Relaxed point defects in CoGa2 (P4/mmm)

Each is one defect in a periodic cell, named by the atoms that it adds and removes. Nearby atoms may have rearranged, and its site needn't be the most stable one. Unless it was free, the lattice is the bulk crystal's, which may come from another functional.

Zr in place of one Co atom (Co15Ga32Zr, net moment 1.9 μB), relaxed in r2SCAN:
48
Lattice="0 8.1705 -5.2513 8.1705 0 -5.2513 0 -8.1705 -5.2513" pbc="T T T"
Ga 6.127 -4.063 -11.82
Ga 4.108 -2.044 -11.82
Ga 6.137 0 -11.811
Ga 4.108 2.044 -11.82
Ga 6.127 4.063 -11.82
Co 4.15 0 -10.503
Ga 6.127 -4.063 -9.185
Ga 4.108 -2.044 -9.185
Ga 6.137 0 -9.194
Ga 4.108 2.044 -9.185
Ga 6.127 4.063 -9.185
Ga 2.161 0 -9.114
Co 4.085 -4.085 -7.877
Co 0 0 -7.881
Co 4.085 0 -7.877
Co 4.085 4.085 -7.877
Ga 2.044 -4.063 -6.569
Ga 0 -2.034 -6.56
Ga 4.063 -2.044 -6.569
Ga 2.034 0 -6.56
Ga 6.01 0 -6.64
Ga 0 2.034 -6.56
Ga 4.063 2.044 -6.569
Ga 2.044 4.063 -6.569
Co 4.085 -4.085 -5.251
Co 0 -4.02 -5.251
Co 0 0 -5.251
Co 4.02 0 -5.251
Co 0 4.02 -5.251
Co 4.085 4.085 -5.251
Ga 0 -6.01 -3.862
Ga 2.044 -4.063 -3.934
Ga 0 -2.034 -3.943
Ga 4.063 -2.044 -3.934
Ga 2.034 0 -3.943
Ga 6.01 0 -3.862
Ga 0 2.034 -3.943
Ga 4.063 2.044 -3.934
Ga 2.044 4.063 -3.934
Ga 0 6.01 -3.862
Co 0 -4.085 -2.626
Co 0 0 -2.621
Co 4.085 0 -2.626
Co 0 4.085 -2.626
Ga 0 -2.161 -1.389
Ga 2.161 0 -1.389
Ga 0 2.161 -1.389
Zr 0 0 0

Zr in place of one Ga atom (Co16Ga31Zr), relaxed in r2SCAN:
48
Lattice="0 8.1705 -5.2513 8.1705 0 -5.2513 0 -8.1705 -5.2513" pbc="T T T"
Ga 6.132 -4.074 -11.804
Ga 2.038 -0.011 -11.804
Ga 6.132 -0.011 -11.827
Co 4.118 -0.013 -10.512
Co 4.118 4.098 -10.512
Ga 6.107 -8.079 -9.19
Ga 4.207 -6.128 -9.19
Ga 6.107 -4.177 -9.19
Ga 0 -2.029 -9.19
Ga 4.085 -2.043 -9.19
Ga 6.122 0.009 -9.19
Ga 2.064 0.092 -9.19
Ga 3.963 2.043 -9.19
Ga 2.064 3.993 -9.19
Ga 6.122 4.076 -9.19
Co 4.053 -4.072 -7.868
Co 4.118 -0.013 -7.868
Co 4.118 4.098 -7.868
Co 0 -0.059 -7.828
Co 0 4.144 -7.828
Ga 4.085 -6.128 -6.564
Ga 2.038 -4.074 -6.553
Ga 6.132 -4.074 -6.575
Ga 0 -2.043 -6.564
Ga 4.085 -2.043 -6.564
Ga 2.038 -0.011 -6.575
Ga 6.132 -0.011 -6.553
Ga 4.085 2.043 -6.564
Ga 2.038 4.096 -6.575
Ga 4.085 6.128 -6.564
Ga 0 2.043 -6.48
Co 0 -4.026 -5.3
Co 4.053 -0.013 -5.261
Co 4.053 4.098 -5.261
Co 0 -0.009 -5.224
Co 0 4.095 -5.224
Zr 0 -6.128 -3.938
Ga 0 -2.056 -3.938
Ga 4.085 -2.043 -3.938
Ga 2.049 0.009 -3.938
Ga 0 2.043 -3.938
Ga 2.049 4.076 -3.938
Co 0 -0.009 -2.653
Co 0 4.095 -2.653
Co 4.053 -0.013 -2.616
Ga 0 2.043 -1.397
Ga 0 -2.043 -1.313
Co 0 -0.059 -0.048
